Relaxed surfaces of CdTe (Pnma)

Miller indices refer to the conventional cell with roughly a = 7.6 Å, b = 14.0 Å, c = 8.0 Å. A slab's termination, or an adsorbate's site, needn't be the most stable one. Unless it was free, the lattice is the bulk crystal's, which may come from another functional.

A (010) slab (12 Cd and 12 Te atoms), relaxed in r2SCAN+rVV10:
24
Lattice="7.6042 0 0 0 8.0292 0 0 0 25.9553" pbc="T T F"
Te 5.97 0.555 6.994
Te 2.168 3.46 6.994
Cd 0.93 1.139 7.821
Cd 4.732 2.876 7.821
Cd 1.297 4.664 9.368
Cd 5.099 7.38 9.368
Te 6.048 4.696 9.498
Te 2.246 7.348 9.498
Te 6.029 0.649 11.72
Te 2.226 3.365 11.72
Cd 1.292 0.718 11.758
Cd 5.094 3.297 11.758
Cd 2.51 4.733 14.197
Te 5.378 4.664 14.236
Cd 6.312 7.311 14.197
Te 1.576 7.38 14.236
Te 5.359 0.681 16.458
Te 1.557 3.334 16.458
Cd 2.505 0.649 16.588
Cd 6.307 3.365 16.588
Cd 2.873 5.154 18.135
Cd 6.675 6.89 18.135
Te 5.436 4.57 18.962
Te 1.634 7.474 18.962

A (011) slab (24 Cd and 24 Te atoms), relaxed in r2SCAN+rVV10:
48
Lattice="7.6042 0 0 0 16.1051 0 0 0 26.0833" pbc="T T F"
Te 6.057 1.484 7.047
Te 1.551 6.584 7.002
Te 5.349 9.536 7.047
Te 2.251 14.636 7.002
Cd 1.015 0.852 7.842
Cd 6.604 7.205 7.83
Cd 2.787 8.904 7.842
Cd 4.802 15.257 7.83
Cd 2.417 5.494 9.419
Cd 1.385 13.547 9.419
Cd 5.2 2.561 9.472
Cd 6.207 10.614 9.472
Te 2.314 2.619 9.578
Te 5.3 5.446 9.569
Te 1.488 10.671 9.578
Te 6.107 13.498 9.569
Te 1.525 6.736 11.792
Cd 6.264 6.797 11.842
Te 2.277 14.789 11.792
Cd 5.142 14.85 11.842
Cd 1.371 1.355 11.927
Te 6.142 1.384 11.865
Cd 2.431 9.407 11.927
Te 5.264 9.436 11.865
Te 2.34 2.666 14.219
Cd 5.173 2.695 14.156
Cd 1.34 5.305 14.241
Te 1.462 10.718 14.219
Cd 6.234 10.747 14.156
Cd 2.462 13.357 14.241
Te 6.079 5.366 14.292
Te 5.328 13.418 14.292
Te 6.116 1.431 16.505
Te 2.305 6.656 16.515
Te 5.291 9.484 16.505
Te 1.498 14.709 16.515
Cd 1.398 1.488 16.611
Cd 2.405 9.541 16.611
Cd 5.187 6.608 16.664
Cd 6.219 14.66 16.664
Cd 4.817 3.198 18.242
Cd 6.589 11.25 18.242
Cd 1 4.897 18.253
Cd 2.802 12.95 18.253
Te 2.255 2.566 19.036
Te 1.547 10.618 19.036
Te 6.053 5.518 19.082
Te 5.353 13.571 19.082

A (021) slab (24 Cd and 24 Te atoms), relaxed in r2SCAN+rVV10:
48
Lattice="7.6042 0 0 0 21.2786 0 0 0 24.9335" pbc="T T F"
Te 5.42 5.878 7.034
Te 5.865 10.387 7.849
Te 1.601 3.076 8.021
Cd 2.875 5.52 7.971
Cd 6.647 3.952 8.562
Cd 0.844 10.477 8.706
Te 5.991 15.025 8.658
Te 1.486 7.73 9.045
Cd 6.14 7.791 8.969
Te 6.025 19.52 9.485
Cd 5.325 12.479 9.622
Te 2.343 12.547 9.67
Cd 0.88 14.916 9.714
Cd 5.302 16.991 10.531
Cd 0.933 19.397 10.512
Cd 2.502 2.887 10.654
Te 5.38 2.801 10.775
Te 2.378 17.013 10.779
Cd 5.211 21.26 11.483
Te 5.322 7.31 11.638
Te 2.333 0.197 11.712
Cd 2.483 7.379 11.662
Te 5.428 11.951 12.425
Te 1.626 4.818 12.508
Cd 6.377 4.82 12.479
Cd 2.574 11.949 12.455
Te 6.136 16.573 13.222
Cd 6.285 9.391 13.271
Te 1.519 9.459 13.295
Cd 1.409 16.787 13.451
Te 1.578 13.969 14.159
Te 6.18 21.035 14.154
Cd 6.304 13.882 14.279
Cd 4.735 18.651 14.422
Cd 1.5 21.057 14.402
Cd 4.682 1.853 15.22
Te 6.145 4.222 15.263
Cd 1.523 4.29 15.312
Te 2.223 18.528 15.449
Te 5.289 9.04 15.888
Cd 2.338 8.978 15.964
Cd 4.647 6.293 16.227
Te 2.189 1.744 16.276
Cd 2.845 12.817 16.371
Te 5.404 13.693 16.912
Cd 6.678 11.249 16.963
Te 2.063 6.382 17.084
Te 1.618 10.891 17.899

A (031) slab (36 Cd and 36 Te atoms), relaxed in r2SCAN+rVV10:
72
Lattice="7.6042 0 0 0 27.841 0 0 0 23.8849" pbc="T T F"
Te 5.552 1.074 7.026
Te 5.518 5.824 6.979
Te 5.527 10.405 6.997
Te 5.855 14.995 7.026
Te 5.888 19.745 6.979
Te 5.879 24.325 6.997
Cd 2.997 1.443 7.879
Cd 0.806 15.364 7.879
Cd 3.017 5.927 8.006
Cd 2.999 10.47 7.955
Cd 0.785 19.848 8.006
Cd 0.803 24.39 7.955
Cd 6.162 3.463 8.341
Cd 5.244 17.383 8.341
Te 1.521 3.638 8.535
Cd 6.207 8.106 8.471
Te 2.282 17.558 8.535
Cd 5.199 22.027 8.471
Cd 6.228 12.611 8.576
Cd 5.178 26.532 8.576
Te 1.534 8.192 8.651
Te 1.55 12.737 8.706
Te 2.268 22.113 8.651
Te 2.252 26.658 8.706
Te 5.937 3.433 11.197
Te 5.43 8.135 11.202
Te 5.469 17.354 11.197
Te 5.976 22.056 11.202
Cd 2.568 8.273 11.288
Te 5.371 12.718 11.27
Cd 2.54 12.84 11.344
Cd 1.234 22.194 11.288
Te 6.035 26.638 11.27
Cd 1.262 26.76 11.344
Cd 1.169 3.526 11.383
Cd 2.633 17.447 11.383
Cd 5.064 1.108 12.54
Cd 6.435 10.421 12.502
Cd 6.342 15.028 12.54
Cd 4.971 24.342 12.502
Te 2.233 1.229 12.615
Cd 5.036 5.674 12.597
Te 1.569 15.15 12.615
Cd 6.37 19.595 12.597
Te 2.174 5.812 12.683
Te 1.667 10.514 12.688
Te 1.628 19.733 12.683
Te 2.135 24.435 12.688
Te 6.054 1.21 15.179
Te 6.07 5.755 15.234
Te 5.352 15.131 15.179
Te 5.336 19.676 15.234
Cd 1.376 1.336 15.309
Cd 2.426 15.257 15.309
Cd 1.397 5.841 15.414
Te 6.084 10.31 15.35
Cd 2.405 19.762 15.414
Te 5.323 24.23 15.35
Cd 1.442 10.485 15.544
Cd 2.36 24.405 15.544
Cd 4.605 3.478 15.93
Cd 4.587 8.02 15.879
Cd 6.802 17.398 15.93
Cd 6.82 21.941 15.879
Cd 4.608 12.504 16.006
Cd 6.799 26.425 16.006
Te 2.077 3.543 16.888
Te 2.086 8.123 16.906
Te 2.053 12.873 16.859
Te 1.725 17.463 16.888
Te 1.716 22.044 16.906
Te 1.75 26.794 16.859
